Relaxed structures from a DFT study of B at the Σ3 (112)[1-10] symmetric tilt grain boundary in fcc Ir

They can include metastable forms and reference structures, such as a clean host or a free molecule. Learned potentials proposed many of the starting structures, and made any amorphous part.

A periodic cell (1 B and 128 Ir atoms), relaxed in r2SCAN with the first 16 atoms held:
129
Lattice="5.4376 6.6597 0 -5.4376 6.6597 0 0 0 25.5687" pbc="T T T"
Ir -0.68 1.606 0.54
Ir -3.399 8.266 0.54
Ir -0.68 8.266 0.54
Ir 2.039 8.266 0.54
Ir -4.758 6.097 1.374
Ir -2.039 6.097 1.374
Ir 0.68 6.098 1.374
Ir 3.399 6.097 1.374
Ir -2.039 2.767 24.195
Ir 0.68 2.768 24.195
Ir -2.039 9.427 24.195
Ir 0.68 9.427 24.195
Ir -3.399 4.936 25.029
Ir -0.68 4.936 25.029
Ir 2.039 4.936 25.029
Ir -0.68 11.596 25.029
Ir -0.68 3.861 2.004
Ir 2.038 3.861 2.004
Ir -0.68 10.521 2.004
Ir 2.038 10.52 2.002
Ir 0.682 1.665 2.837
Ir -2.037 8.324 2.837
Ir 0.682 8.324 2.835
Ir 3.401 8.323 2.835
Ir -3.4 6.096 3.692
Ir -0.681 6.097 3.693
Ir 2.038 6.095 3.694
Ir 4.756 6.097 3.693
Ir -2.041 3.879 4.381
Ir 0.678 3.88 4.383
Ir -2.04 10.539 4.383
Ir 0.68 10.539 4.381
Ir -0.682 1.668 5.207
Ir -3.4 8.329 5.207
Ir -0.68 8.328 5.207
Ir 2.038 8.327 5.204
Ir -4.759 6.116 6.024
Ir -2.041 6.116 6.024
Ir 0.678 6.116 6.027
Ir 3.397 6.116 6.027
Ir -0.687 3.883 6.729
Ir 2.037 3.882 6.733
Ir -0.677 10.543 6.729
Ir 2.037 10.54 6.736
Ir 0.675 1.669 7.554
Ir -2.04 8.329 7.554
Ir 0.678 8.327 7.556
Ir 3.394 8.327 7.556
Ir -3.401 6.114 8.373
Ir -0.682 6.118 8.374
Ir 2.036 6.12 8.376
Ir 4.755 6.119 8.374
Ir -2.043 3.898 9.069
Ir 0.668 3.895 9.057
Ir -2.033 10.555 9.057
Ir 0.678 10.558 9.068
Ir -0.684 1.674 9.928
Ir -3.404 8.321 9.898
Ir -0.688 8.334 9.928
Ir 2.033 8.336 9.931
Ir -4.756 6.132 10.76
Ir -2.047 6.131 10.76
Ir 0.668 6.142 10.761
Ir 3.403 6.142 10.761
Ir 2.036 3.96 11.332
Ir -0.702 3.902 11.385
Ir -0.665 10.563 11.385
Ir 2.035 10.559 11.404
Ir 0.646 1.704 12.237
Ir -2.013 8.364 12.236
Ir 0.676 8.386 12.236
Ir 3.395 8.386 12.236
B 2.035 3.152 13.249
Ir -2.042 5.043 13.329
Ir 0.659 5.075 13.316
Ir 3.409 5.075 13.317
Ir 0.673 11.703 13.329
Ir -3.402 7.182 14.169
Ir -0.669 7.213 14.169
Ir 2.035 7.243 14.163
Ir 4.74 7.213 14.169
Ir -2.036 2.795 14.808
Ir 0.652 2.779 14.803
Ir -2.019 9.439 14.804
Ir 0.671 9.455 14.809
Ir -3.403 4.985 15.636
Ir -0.69 4.996 15.647
Ir -0.678 11.657 15.647
Ir 2.035 5.025 15.656
Ir -4.762 7.231 16.49
Ir -2.04 7.23 16.49
Ir 0.678 7.227 16.493
Ir 3.395 7.227 16.493
Ir -0.687 2.785 17.216
Ir 2.037 2.786 17.213
Ir -0.677 9.444 17.216
Ir 2.037 9.443 17.196
Ir -2.041 4.995 18.009
Ir 0.678 4.997 18.01
Ir 3.396 4.997 18.009
Ir 0.677 11.655 18.008
Ir -3.401 7.208 18.827
Ir -0.683 7.208 18.829
Ir 2.037 7.208 18.833
Ir 4.756 7.208 18.828
Ir 0.677 2.786 19.544
Ir -2.04 9.446 19.544
Ir -2.045 2.783 19.553
Ir 0.683 9.443 19.553
Ir -3.401 4.999 20.361
Ir -0.683 4.996 20.361
Ir 2.037 4.996 20.362
Ir -0.682 11.656 20.361
Ir -4.759 7.208 21.178
Ir -2.041 7.209 21.178
Ir 0.678 7.207 21.181
Ir 3.398 7.208 21.181
Ir -0.68 2.764 21.878
Ir 2.038 2.764 21.878
Ir -0.682 9.423 21.877
Ir 2.038 9.424 21.876
Ir -2.039 4.995 22.733
Ir 0.68 4.994 22.732
Ir 3.399 4.994 22.732
Ir 0.68 11.654 22.733
Ir -3.4 7.191 23.563
Ir -0.68 7.192 23.563
Ir 2.038 7.191 23.565
Ir 4.757 7.192 23.563

A periodic cell (1 B and 128 Ir atoms), relaxed in r2SCAN with the first 16 atoms held:
129
Lattice="5.4376 6.6597 0 -5.4376 6.6597 0 0 0 25.5687" pbc="T T T"
Ir -0.68 1.606 0.54
Ir -3.399 8.266 0.54
Ir -0.68 8.266 0.54
Ir 2.039 8.266 0.54
Ir -4.758 6.097 1.374
Ir -2.039 6.097 1.374
Ir 0.68 6.098 1.374
Ir 3.399 6.097 1.374
Ir -2.039 2.767 24.195
Ir 0.68 2.768 24.195
Ir -2.039 9.427 24.195
Ir 0.68 9.427 24.195
Ir -3.399 4.936 25.029
Ir -0.68 4.936 25.029
Ir 2.039 4.936 25.029
Ir -0.68 11.596 25.029
Ir -0.68 3.858 2.005
Ir 2.038 3.858 2.004
Ir -0.681 10.518 2.002
Ir 2.039 10.518 2.003
Ir 0.682 1.661 2.836
Ir -2.037 8.319 2.835
Ir 0.681 8.322 2.834
Ir 3.401 8.319 2.835
Ir -3.401 6.088 3.687
Ir -0.68 6.086 3.688
Ir 2.037 6.086 3.688
Ir 4.757 6.088 3.687
Ir -2.041 3.869 4.385
Ir 0.678 3.869 4.384
Ir -2.04 10.529 4.385
Ir 0.679 10.529 4.385
Ir -0.681 1.657 5.207
Ir -3.4 8.316 5.207
Ir -0.681 8.314 5.202
Ir 2.038 8.314 5.203
Ir -4.76 6.1 6.017
Ir -2.043 6.1 6.011
Ir 0.677 6.101 6.017
Ir 3.398 6.1 6.011
Ir -0.682 3.867 6.738
Ir 2.037 3.867 6.737
Ir -0.68 10.525 6.733
Ir 2.034 10.524 6.733
Ir 0.677 8.31 7.547
Ir 0.678 1.653 7.555
Ir -2.042 8.307 7.551
Ir 3.397 8.306 7.551
Ir -3.399 6.09 8.36
Ir -0.687 6.097 8.36
Ir 2.041 6.097 8.36
Ir 4.753 6.09 8.361
Ir -2.051 3.867 9.062
Ir 0.677 3.882 9.067
Ir -2.033 10.527 9.063
Ir 0.678 10.526 9.073
Ir -0.689 1.632 9.911
Ir -3.401 8.292 9.911
Ir -0.69 8.318 9.925
Ir 2.038 8.319 9.925
Ir -4.762 6.057 10.699
Ir 0.676 6.14 10.675
Ir -2.047 6.099 10.753
Ir 3.4 6.099 10.753
Ir -0.693 3.898 11.397
Ir 2.045 3.897 11.397
Ir -0.69 10.532 11.416
Ir 2.042 10.532 11.415
Ir 0.677 1.574 12.224
Ir -2.038 8.353 12.235
Ir 0.677 8.367 12.241
Ir 3.391 8.353 12.235
B 0.67 3.439 13.028
Ir 0.677 5.401 13.169
Ir -2.054 5.103 13.324
Ir 3.404 5.104 13.325
Ir 0.676 11.744 13.32
Ir -3.376 7.236 14.191
Ir 4.729 7.235 14.192
Ir -0.709 7.308 14.225
Ir 2.062 7.308 14.225
Ir -2.021 2.856 14.801
Ir -2.063 9.516 14.801
Ir 0.677 9.51 14.805
Ir 0.677 2.747 14.932
Ir -3.4 5.022 15.636
Ir -0.684 5.05 15.639
Ir 2.036 5.05 15.639
Ir -0.686 11.681 15.636
Ir -4.76 7.24 16.518
Ir -2.043 7.26 16.519
Ir 0.677 7.259 16.514
Ir 3.398 7.26 16.519
Ir -0.686 2.819 17.221
Ir 2.041 2.818 17.222
Ir -0.686 9.475 17.201
Ir 2.041 9.474 17.201
Ir -2.039 5.019 18.009
Ir 0.678 5.024 18.012
Ir 3.394 5.019 18.009
Ir 0.678 11.676 18.014
Ir -3.402 7.228 18.849
Ir -0.681 7.227 18.846
Ir 2.037 7.227 18.846
Ir 4.758 7.228 18.848
Ir 0.678 2.806 19.549
Ir 0.679 9.457 19.544
Ir -2.047 2.802 19.556
Ir -2.034 9.462 19.556
Ir -3.399 5.011 20.359
Ir -0.682 5.011 20.366
Ir 2.037 5.011 20.366
Ir -0.683 11.671 20.359
Ir -4.759 7.22 21.194
Ir -2.041 7.222 21.188
Ir 0.679 7.221 21.192
Ir 3.399 7.222 21.188
Ir -0.681 2.776 21.88
Ir 2.038 2.776 21.88
Ir -0.678 9.436 21.881
Ir 2.036 9.436 21.881
Ir -2.039 5 22.733
Ir 0.68 5 22.734
Ir 3.399 4.999 22.733
Ir 0.68 11.66 22.734
Ir -3.399 7.193 23.57
Ir -0.68 7.193 23.57
Ir 2.039 7.193 23.57
Ir 4.757 7.193 23.57

A periodic cell (1 B and 128 Ir atoms), relaxed in r2SCAN with the first 16 atoms held:
129
Lattice="5.4376 6.6597 0 -5.4376 6.6597 0 0 0 25.5687" pbc="T T T"
Ir -0.68 1.606 0.54
Ir -3.399 8.266 0.54
Ir -0.68 8.266 0.54
Ir 2.039 8.266 0.54
Ir -4.758 6.097 1.374
Ir -2.039 6.097 1.374
Ir 0.68 6.098 1.374
Ir 3.399 6.097 1.374
Ir -2.039 2.767 24.195
Ir 0.68 2.768 24.195
Ir -2.039 9.427 24.195
Ir 0.68 9.427 24.195
Ir -3.399 4.936 25.029
Ir -0.68 4.936 25.029
Ir 2.039 4.936 25.029
Ir -0.68 11.596 25.029
Ir -0.681 3.862 2.006
Ir 2.039 3.862 2.006
Ir -0.679 10.522 2.005
Ir 2.039 10.52 1.996
Ir 0.683 1.664 2.836
Ir -2.038 8.323 2.836
Ir 0.682 8.326 2.834
Ir 3.4 8.325 2.834
Ir -3.4 6.093 3.695
Ir -0.684 6.097 3.689
Ir 2.038 6.098 3.683
Ir 4.76 6.097 3.688
Ir -2.042 3.875 4.385
Ir 0.675 3.881 4.38
Ir -2.037 10.541 4.38
Ir 0.681 10.535 4.385
Ir -0.678 1.672 5.202
Ir -3.4 8.326 5.208
Ir -0.684 8.332 5.202
Ir 2.038 8.335 5.205
Ir -4.759 6.115 6.021
Ir -2.041 6.115 6.021
Ir 0.662 6.119 5.997
Ir 3.413 6.119 5.997
Ir -0.683 3.888 6.732
Ir 2.037 3.878 6.715
Ir -0.68 10.548 6.733
Ir 2.037 10.549 6.743
Ir 0.686 1.661 7.559
Ir -2.05 8.322 7.559
Ir 0.664 8.34 7.561
Ir 3.409 8.34 7.559
Ir 2.037 6.207 8.225
Ir -3.401 6.11 8.38
Ir -0.694 6.123 8.377
Ir 4.767 6.124 8.377
Ir 0.612 3.843 9.055
Ir -2.044 3.901 9.087
Ir -1.976 10.504 9.055
Ir 0.68 10.561 9.086
B 2.037 5.111 9.931
Ir -3.405 8.303 9.947
Ir 2.034 8.336 9.95
Ir -0.691 1.665 9.956
Ir -0.681 8.324 9.956
Ir -4.755 6.123 10.774
Ir -2.05 6.123 10.774
Ir 0.595 6.186 10.925
Ir 3.476 6.187 10.928
Ir -0.699 3.89 11.439
Ir -0.669 10.55 11.44
Ir 2.035 10.571 11.417
Ir 2.035 3.853 11.554
Ir 0.671 1.71 12.258
Ir -2.039 8.369 12.258
Ir 0.686 8.422 12.278
Ir 3.383 8.423 12.279
Ir 0.654 5.049 13.386
Ir 3.414 5.048 13.387
Ir -2.049 5.058 13.352
Ir 0.679 11.718 13.352
Ir -3.402 7.226 14.182
Ir -0.681 7.226 14.183
Ir 2.035 7.224 14.183
Ir 4.752 7.226 14.184
Ir -2.042 2.803 14.82
Ir 0.675 2.797 14.82
Ir -2.041 9.457 14.82
Ir 0.676 9.463 14.82
Ir -3.403 5.001 15.652
Ir -0.691 4.999 15.661
Ir 2.034 4.998 15.662
Ir -0.678 11.659 15.661
Ir -4.761 7.227 16.503
Ir -2.041 7.226 16.503
Ir 0.678 7.228 16.506
Ir 3.394 7.228 16.506
Ir -0.683 2.782 17.201
Ir 2.037 2.782 17.201
Ir -0.682 9.442 17.201
Ir 2.036 9.444 17.201
Ir -2.044 4.994 18.025
Ir 0.676 4.995 18.021
Ir 3.398 4.996 18.021
Ir 0.68 11.654 18.026
Ir -3.401 7.208 18.835
Ir -0.682 7.207 18.837
Ir 2.036 7.208 18.84
Ir 4.755 7.207 18.837
Ir -2.041 2.784 19.548
Ir 0.678 2.784 19.548
Ir -2.041 9.444 19.548
Ir 0.678 9.444 19.548
Ir -3.401 4.996 20.37
Ir -0.683 4.997 20.368
Ir 2.037 4.996 20.366
Ir -0.682 11.657 20.367
Ir -4.759 7.209 21.185
Ir -2.041 7.209 21.185
Ir 0.678 7.209 21.185
Ir 3.397 7.208 21.185
Ir -0.681 2.764 21.879
Ir 2.038 2.764 21.879
Ir -0.681 9.424 21.879
Ir 2.038 9.423 21.88
Ir -2.039 4.994 22.735
Ir 0.68 4.994 22.735
Ir 3.399 4.993 22.735
Ir 0.68 11.654 22.735
Ir -3.4 7.191 23.568
Ir -0.681 7.19 23.567
Ir 2.038 7.19 23.567
Ir 4.757 7.19 23.567

A periodic cell (1 B and 127 Ir atoms), relaxed in r2SCAN with the first 16 atoms held:
128
Lattice="5.4376 6.6597 0 -5.4376 6.6597 0 0 0 25.5687" pbc="T T T"
Ir -0.68 1.606 0.54
Ir -3.399 8.266 0.54
Ir -0.68 8.266 0.54
Ir 2.039 8.266 0.54
Ir -4.758 6.097 1.374
Ir -2.039 6.097 1.374
Ir 0.68 6.098 1.374
Ir 3.399 6.097 1.374
Ir -2.039 2.767 24.195
Ir 0.68 2.768 24.195
Ir -2.039 9.427 24.195
Ir 0.68 9.427 24.195
Ir -3.399 4.936 25.029
Ir -0.68 4.936 25.029
Ir 2.039 4.936 25.029
Ir -0.68 11.596 25.029
Ir -0.679 3.859 2.014
Ir 2.04 3.859 2.012
Ir -0.681 10.519 2.012
Ir 2.038 10.518 2.014
Ir 0.682 1.659 2.845
Ir -2.037 8.319 2.843
Ir 0.682 8.318 2.842
Ir 3.402 8.321 2.844
Ir -3.399 6.089 3.696
Ir -0.683 6.089 3.698
Ir 2.04 6.093 3.699
Ir 4.757 6.091 3.698
Ir -2.041 3.871 4.397
Ir 0.679 3.874 4.396
Ir -2.04 10.529 4.394
Ir 0.678 10.533 4.395
Ir -0.676 1.658 5.23
Ir -3.398 8.319 5.216
Ir -0.685 8.32 5.218
Ir 2.03 8.32 5.23
Ir -4.76 6.104 6.033
Ir -2.038 6.108 6.035
Ir 0.686 6.102 6.023
Ir 3.396 6.103 6.033
Ir -0.679 3.872 6.744
Ir 2.035 10.53 6.747
Ir 2.042 3.868 6.754
Ir -0.682 10.527 6.758
Ir 0.677 1.651 7.574
Ir -2.047 8.316 7.581
Ir 0.672 8.312 7.576
Ir 3.397 8.319 7.566
Ir -3.393 6.101 8.37
Ir -0.684 6.106 8.371
Ir 2.036 6.104 8.389
Ir 4.758 6.106 8.38
Ir -2.045 3.875 9.078
Ir 0.685 3.876 9.083
Ir -2.041 10.532 9.119
Ir 0.676 10.552 9.098
Ir -0.699 1.674 9.929
Ir 2.033 8.319 9.943
Ir -3.389 8.333 9.973
Ir -0.67 8.312 9.969
Ir -2.01 6.106 10.744
Ir -4.779 6.099 10.795
Ir 0.664 6.131 10.77
Ir 3.409 6.121 10.77
Ir -0.675 3.897 11.397
Ir 2.041 3.901 11.419
Ir -0.7 10.509 11.429
Ir 2.03 10.524 11.421
B -3.23 7.103 12.011
Ir 0.669 8.382 12.24
Ir 3.384 8.377 12.245
Ir 0.624 1.789 12.274
Ir 3.398 5.028 13.325
Ir -2.034 5.078 13.315
Ir 0.681 5.069 13.326
Ir 0.66 11.704 13.335
Ir -3.355 7.292 14.1
Ir -0.678 7.268 14.142
Ir 2.034 7.226 14.157
Ir 4.745 7.222 14.176
Ir -2.043 2.819 14.783
Ir 0.685 2.811 14.793
Ir 0.672 9.47 14.775
Ir -2.035 9.469 14.866
Ir -3.4 5.014 15.628
Ir -0.69 5.012 15.622
Ir 2.032 5.007 15.631
Ir -0.677 11.67 15.634
Ir -4.767 7.233 16.485
Ir -2.046 7.244 16.456
Ir 0.665 7.236 16.471
Ir 3.393 7.235 16.482
Ir -0.684 2.8 17.172
Ir 2.031 2.789 17.19
Ir -0.682 9.45 17.195
Ir 2.036 9.457 17.169
Ir -2.043 5.008 18
Ir 0.673 5.004 18.002
Ir 3.393 5.004 18.003
Ir 0.679 11.664 18.004
Ir -3.4 7.214 18.819
Ir -0.684 7.214 18.824
Ir 2.026 7.218 18.802
Ir 4.752 7.219 18.813
Ir -2.044 2.789 19.532
Ir 0.675 2.791 19.529
Ir -2.042 9.45 19.537
Ir 0.677 9.451 19.529
Ir -3.402 5.001 20.351
Ir -0.684 5.001 20.353
Ir 2.036 5.005 20.353
Ir -0.684 11.664 20.354
Ir -4.76 7.214 21.169
Ir -2.042 7.212 21.175
Ir 0.678 7.213 21.17
Ir 3.398 7.214 21.165
Ir -0.683 2.768 21.872
Ir 2.035 2.768 21.868
Ir -0.68 9.429 21.869
Ir 2.038 9.427 21.873
Ir -2.039 4.997 22.727
Ir 0.679 4.995 22.727
Ir 3.398 4.996 22.726
Ir 0.679 11.654 22.727
Ir -3.401 7.192 23.559
Ir -0.681 7.192 23.559
Ir 2.038 7.193 23.555
Ir 4.755 7.193 23.555

A periodic cell (1 B and 127 Ir atoms), relaxed in r2SCAN with the first 16 atoms held:
128
Lattice="5.4376 6.6597 0 -5.4376 6.6597 0 0 0 25.5687" pbc="T T T"
Ir -0.68 1.606 0.54
Ir -3.399 8.266 0.54
Ir -0.68 8.266 0.54
Ir 2.039 8.266 0.54
Ir -4.758 6.097 1.374
Ir -2.039 6.097 1.374
Ir 0.68 6.098 1.374
Ir 3.399 6.097 1.374
Ir -2.039 2.767 24.195
Ir 0.68 2.768 24.195
Ir -2.039 9.427 24.195
Ir 0.68 9.427 24.195
Ir -3.399 4.936 25.029
Ir -0.68 4.936 25.029
Ir 2.039 4.936 25.029
Ir -0.68 11.596 25.029
Ir -0.681 3.862 2.012
Ir 2.038 3.861 2.008
Ir -0.68 10.521 2.008
Ir 2.04 10.521 2.009
Ir 0.68 1.665 2.838
Ir -2.038 8.322 2.839
Ir 0.682 8.325 2.839
Ir 3.4 8.319 2.84
Ir -3.404 6.096 3.708
Ir -0.676 6.097 3.706
Ir 2.04 6.096 3.694
Ir 4.755 6.096 3.695
Ir -2.04 3.876 4.391
Ir 0.678 3.879 4.39
Ir -2.041 10.54 4.395
Ir 0.678 10.537 4.388
Ir -0.683 1.667 5.221
Ir -3.402 8.332 5.21
Ir -0.683 8.33 5.209
Ir 2.039 8.326 5.218
Ir -4.759 6.115 6.029
Ir -2.048 6.127 6.03
Ir 0.675 6.116 6.027
Ir 3.399 6.116 6.038
Ir -0.68 3.884 6.75
Ir 2.042 3.884 6.741
Ir -0.683 10.543 6.741
Ir 2.038 10.542 6.742
Ir 0.677 1.668 7.567
Ir -2.039 8.331 7.57
Ir 0.679 8.327 7.564
Ir 3.397 8.317 7.587
Ir -3.402 6.124 8.383
Ir -0.675 6.127 8.369
Ir 2.048 6.106 8.391
Ir 4.747 6.107 8.406
Ir -2.04 3.907 9.082
Ir 0.691 3.912 9.081
Ir -2.036 10.586 9.081
Ir 0.671 10.569 9.084
Ir -0.688 1.641 9.933
Ir -3.404 8.336 9.934
Ir -0.692 8.341 9.924
Ir 2.038 8.334 9.919
Ir -4.759 6.134 10.755
Ir -2.042 6.138 10.773
Ir 0.732 6.132 10.774
Ir -0.687 3.894 11.386
Ir 2.051 3.896 11.383
Ir -0.677 10.573 11.384
Ir 2.048 10.562 11.401
Ir 0.662 1.739 12.225
B 2.255 6.465 12.156
Ir 3.383 8.347 12.226
Ir -2.043 8.399 12.229
Ir 0.651 8.432 12.237
Ir -2.037 5.043 13.319
Ir 0.663 5.032 13.322
Ir 3.426 5.042 13.295
Ir 0.663 11.707 13.31
Ir -3.404 7.22 14.144
Ir -0.702 7.222 14.159
Ir 4.778 7.223 14.156
Ir 2.023 7.252 14.184
Ir -2.043 2.791 14.794
Ir 0.678 2.797 14.79
Ir -2.05 9.448 14.808
Ir 0.67 9.459 14.793
Ir -3.404 4.993 15.619
Ir -0.683 4.992 15.621
Ir 2.036 4.984 15.648
Ir -0.689 11.658 15.625
Ir -4.758 7.221 16.482
Ir -2.044 7.223 16.479
Ir 0.67 7.221 16.485
Ir 3.401 7.219 16.481
Ir -0.684 2.781 17.182
Ir 2.036 2.778 17.186
Ir -0.681 9.442 17.184
Ir 2.036 9.441 17.182
Ir -2.041 4.994 17.997
Ir 0.678 4.993 18
Ir 3.399 4.993 18.002
Ir 0.681 11.651 18.003
Ir -3.401 7.204 18.821
Ir -0.686 7.206 18.824
Ir 2.035 7.204 18.82
Ir 4.758 7.205 18.82
Ir -2.04 2.78 19.532
Ir 0.677 2.781 19.534
Ir -2.042 9.441 19.535
Ir 0.679 9.44 19.532
Ir -3.401 4.993 20.355
Ir -0.682 4.994 20.35
Ir 2.038 4.995 20.353
Ir -0.681 11.654 20.354
Ir -4.76 7.206 21.174
Ir -2.041 7.207 21.175
Ir 0.678 7.207 21.173
Ir 3.398 7.206 21.173
Ir -0.682 2.763 21.871
Ir 2.037 2.763 21.872
Ir -0.681 9.422 21.871
Ir 2.038 9.421 21.87
Ir -2.04 4.991 22.727
Ir 0.679 4.992 22.727
Ir 3.399 4.993 22.727
Ir 0.681 11.651 22.728
Ir -3.399 7.19 23.56
Ir -0.68 7.191 23.558
Ir 2.039 7.19 23.559
Ir 4.757 7.19 23.559

A periodic cell (1 B and 128 Ir atoms), relaxed in r2SCAN with the first 16 atoms held:
129
Lattice="5.4376 6.6597 0 -5.4376 6.6597 0 0 0 25.5687" pbc="T T T"
Ir -0.68 1.606 0.54
Ir -3.399 8.266 0.54
Ir -0.68 8.266 0.54
Ir 2.039 8.266 0.54
Ir -4.758 6.097 1.374
Ir -2.039 6.097 1.374
Ir 0.68 6.098 1.374
Ir 3.399 6.097 1.374
Ir -2.039 2.767 24.195
Ir 0.68 2.768 24.195
Ir -2.039 9.427 24.195
Ir 0.68 9.427 24.195
Ir -3.399 4.936 25.029
Ir -0.68 4.936 25.029
Ir 2.039 4.936 25.029
Ir -0.68 11.596 25.029
Ir -0.684 3.861 2.004
Ir 2.038 3.864 2.002
Ir -0.677 10.521 2.004
Ir 2.038 10.52 2.006
Ir 0.678 1.667 2.832
Ir -2.034 8.326 2.833
Ir 0.684 8.323 2.834
Ir 3.398 8.322 2.835
Ir -3.399 6.094 3.693
Ir -0.681 6.1 3.692
Ir 2.038 6.104 3.694
Ir 4.757 6.1 3.692
Ir -2.041 3.881 4.386
Ir 0.672 3.883 4.376
Ir -2.034 10.543 4.377
Ir 0.68 10.542 4.386
Ir -0.689 1.676 5.196
Ir -3.4 8.326 5.184
Ir -0.674 8.336 5.196
Ir 2.037 8.335 5.208
Ir -4.753 6.109 6.023
Ir -2.047 6.109 6.024
Ir 0.67 6.131 6.032
Ir 3.404 6.13 6.031
Ir -0.702 3.889 6.737
Ir 2.036 3.959 6.656
Ir -0.662 10.549 6.737
Ir 2.036 10.539 6.753
Ir 0.588 1.605 7.521
Ir -1.952 8.266 7.522
Ir 0.689 8.335 7.573
Ir 3.384 8.335 7.573
B 2.036 2.775 8.361
Ir -3.402 6.095 8.397
Ir -0.685 6.124 8.396
Ir 2.037 6.143 8.395
Ir 4.758 6.124 8.396
Ir -2.054 3.893 9.1
Ir 0.689 10.552 9.1
Ir 0.586 3.969 9.159
Ir -1.951 10.629 9.16
Ir -0.706 1.663 9.974
Ir -0.665 8.322 9.974
Ir 2.034 8.329 9.963
Ir -3.404 8.247 10.062
Ir -4.769 6.117 10.802
Ir -2.036 6.117 10.801
Ir 0.68 6.125 10.803
Ir 3.391 6.125 10.803
Ir 2.035 10.551 11.44
Ir -0.691 3.887 11.453
Ir 2.035 3.889 11.461
Ir -0.677 10.546 11.453
Ir 0.664 1.719 12.279
Ir -2.031 8.378 12.279
Ir 0.681 8.385 12.272
Ir 3.39 8.385 12.272
Ir -2.045 5.056 13.351
Ir 0.673 5.057 13.353
Ir 3.396 5.057 13.353
Ir 0.676 11.716 13.351
Ir -3.402 7.223 14.188
Ir -0.681 7.222 14.186
Ir 2.035 7.223 14.183
Ir 4.752 7.222 14.186
Ir -2.043 2.801 14.815
Ir 0.676 2.801 14.815
Ir -2.042 9.461 14.814
Ir 0.677 9.461 14.815
Ir -3.403 4.998 15.647
Ir -0.685 4.998 15.649
Ir -0.684 11.658 15.649
Ir 2.035 4.998 15.65
Ir -4.761 7.227 16.504
Ir -2.042 7.227 16.503
Ir 0.677 7.228 16.503
Ir 3.396 7.228 16.503
Ir -0.682 2.783 17.197
Ir 2.036 2.783 17.197
Ir -0.683 9.443 17.198
Ir 2.036 9.443 17.198
Ir -2.041 4.995 18.017
Ir 0.678 4.995 18.017
Ir 3.397 4.995 18.017
Ir 0.678 11.655 18.017
Ir -3.401 7.207 18.836
Ir -0.682 7.207 18.836
Ir 2.037 7.206 18.837
Ir 4.755 7.207 18.836
Ir -2.041 2.784 19.545
Ir 0.678 2.784 19.546
Ir -2.041 9.444 19.546
Ir 0.678 9.444 19.545
Ir -3.401 4.996 20.365
Ir -0.682 4.996 20.364
Ir 2.037 4.996 20.364
Ir -0.682 11.656 20.364
Ir -4.759 7.208 21.184
Ir -2.041 7.208 21.184
Ir 0.678 7.208 21.184
Ir 3.397 7.208 21.184
Ir -0.681 2.764 21.878
Ir 2.038 2.764 21.878
Ir -0.681 9.423 21.878
Ir 2.038 9.424 21.879
Ir -2.038 4.994 22.734
Ir 0.68 4.994 22.733
Ir 3.399 4.994 22.733
Ir 0.68 11.654 22.734
Ir -3.399 7.19 23.567
Ir -0.68 7.191 23.566
Ir 2.038 7.19 23.566
Ir 4.757 7.191 23.566
